Relaxed crystal structures

MoOsB4 (P-6m2), relaxed in PBE:
{"group": "P-6m2", "cell": {"a": 2.921, "c": 7.539}, "sites": [["Mo", "1c", "1/3", "2/3", 0], ["Os", "1f", "2/3", "1/3", 0.5], ["B", "2h", "1/3", "2/3", 0.2979], ["B", "2i", "2/3", "1/3", 0.2065]]}

TiV2B6 (P6/mmm), relaxed in PBE:
{"group": "P6/mmm", "cell": {"a": 3.01, "c": 9.254}, "sites": [["Ti", "1a", 0, 0, 0], ["V", "2e", 0, 0, 0.3387], ["B", "4h", "1/3", "2/3", 0.1731], ["B", "2d", "1/3", "2/3", 0.5]]}

VCoB8 (P21/c), relaxed in PBE:
{"group": "P2_1/c", "cell": {"a": 5.792, "b": 5.437, "c": 5.555, "beta": 120.94}, "sites": [["V", "2a", 0, 0, 0], ["Co", "2b", 0.5, 0, 0], ["B", "4e", 0.0684, 0.6298, 0.1498], ["B", "4e", 0.1162, 0.3165, 0.2315], ["B", "4e", 0.5788, 0.6184, 0.1508], ["B", "4e", 0.6221, 0.3095, 0.2391]]}

CrFeB8 (P21/c), relaxed in PBE:
{"group": "P2_1/c", "cell": {"a": 5.884, "b": 5.37, "c": 5.487, "beta": 122.3}, "sites": [["Cr", "2a", 0, 0, 0], ["Fe", "2b", 0.5, 0, 0], ["B", "4e", 0.0772, 0.6319, 0.162], ["B", "4e", 0.1132, 0.3177, 0.2321], ["B", "4e", 0.5848, 0.6297, 0.1653], ["B", "4e", 0.6217, 0.315, 0.2379]]}

TaV2B6 (P6/mmm), relaxed in PBE:
{"group": "P6/mmm", "cell": {"a": 3.035, "c": 9.377}, "sites": [["Ta", "1a", 0, 0, 0], ["V", "2e", 0, 0, 0.3402], ["B", "4h", "1/3", "2/3", 0.1795], ["B", "2d", "1/3", "2/3", 0.5]]}

V2FeB6 (P6/mmm), relaxed in PBE:
{"group": "P6/mmm", "cell": {"a": 2.998, "c": 8.858}, "sites": [["Fe", "1a", 0, 0, 0], ["V", "2e", 0, 0, 0.3284], ["B", "4h", "1/3", "2/3", 0.1606], ["B", "2d", "1/3", "2/3", 0.5]]}

V2FeB6 (P6/mmm), no spin, relaxed in PBE:
{"group": "P6/mmm", "cell": {"a": 3.013, "c": 8.711}, "sites": [["Fe", "1a", 0, 0, 0], ["V", "2e", 0, 0, 0.3251], ["B", "4h", "1/3", "2/3", 0.1554], ["B", "2d", "1/3", "2/3", 0.5]]}

V2BeB6 (P6/mmm), relaxed in PBE:
{"group": "P6/mmm", "cell": {"a": 2.951, "c": 9.211}, "sites": [["Be", "1a", 0, 0, 0], ["V", "2e", 0, 0, 0.3376], ["B", "4h", "1/3", "2/3", 0.1615], ["B", "2d", "1/3", "2/3", 0.5]]}

BeB2 (P6/mmm), relaxed in PBE:
{"group": "P6/mmm", "cell": {"a": 2.928, "c": 2.875}, "sites": [["Be", "1a", 0, 0, 0], ["B", "2d", "1/3", "2/3", 0.5]]}

TiV2B6 (R-3m), relaxed in PBE:
{"group": "R-3m", "cell": {"a": 5.209, "c": 9.27}, "sites": [["Ti", "3a", 0, 0, 0], ["V", "6c", 0, 0, 0.3324], ["B", "18g", 0.3325, 0, 0.5]]}

CrFeB8 (P21), relaxed in PBE:
{"group": "P2_1", "cell": {"a": 5.868, "b": 5.369, "c": 5.469, "beta": 122.07}, "sites": [["Cr", "2a", 0.0224, 0, 0.7555], ["Fe", "2a", 0.4742, 0.0005, 0.7451], ["B", "2a", 0.0849, 0.6305, 0.9213], ["B", "2a", 0.9302, 0.3695, 0.5979], ["B", "2a", 0.1198, 0.319, 0.9903], ["B", "2a", 0.8924, 0.6845, 0.5241], ["B", "2a", 0.5785, 0.6275, 0.9026], ["B", "2a", 0.4094, 0.371, 0.5755], ["B", "2a", 0.6183, 0.3114, 0.9799], ["B", "2a", 0.3732, 0.6824, 0.5031]]}
